Relaxed surfaces of Cs2MgO2 (Ibam)

Miller indices refer to the conventional cell with roughly a = 6.7 Å, b = 11.5 Å, c = 5.7 Å. A slab's termination, or an adsorbate's site, needn't be the most stable one. Unless it was free, the lattice is the bulk crystal's, which may come from another functional.

A (100) slab (12 Cs, 6 Mg and 12 O atoms), relaxed in r2SCAN with the first 10 atoms held:
30
Lattice="5.4483 0 0 0 11.0128 0 0 0 29.3447" pbc="T T F"
Cs 2.724 3.871 13.329
Cs 0 7.142 13.329
O 2.724 0.983 13.585
O 0 10.03 13.585
Mg 1.362 0 14.672
Mg 4.086 0 14.672
O 0 0.983 15.76
O 2.724 10.03 15.76
Cs 0 3.871 16.016
Cs 2.724 7.142 16.016
Cs 0 3.808 8.476
Cs 2.724 7.205 8.476
O 2.724 4.62 9.632
O 0 6.393 9.632
Mg 1.362 5.506 10.795
Mg 4.086 5.506 10.795
O 0 4.495 11.832
O 2.724 6.518 11.832
Cs 0 1.549 11.973
Cs 2.724 9.464 11.973
Cs 2.724 1.549 17.371
Cs 0 9.464 17.371
O 2.724 4.495 17.513
O 0 6.518 17.513
Mg 1.362 5.506 18.55
Mg 4.086 5.506 18.55
O 0 4.62 19.713
O 2.724 6.393 19.713
Cs 2.724 3.808 20.869
Cs 0 7.205 20.869
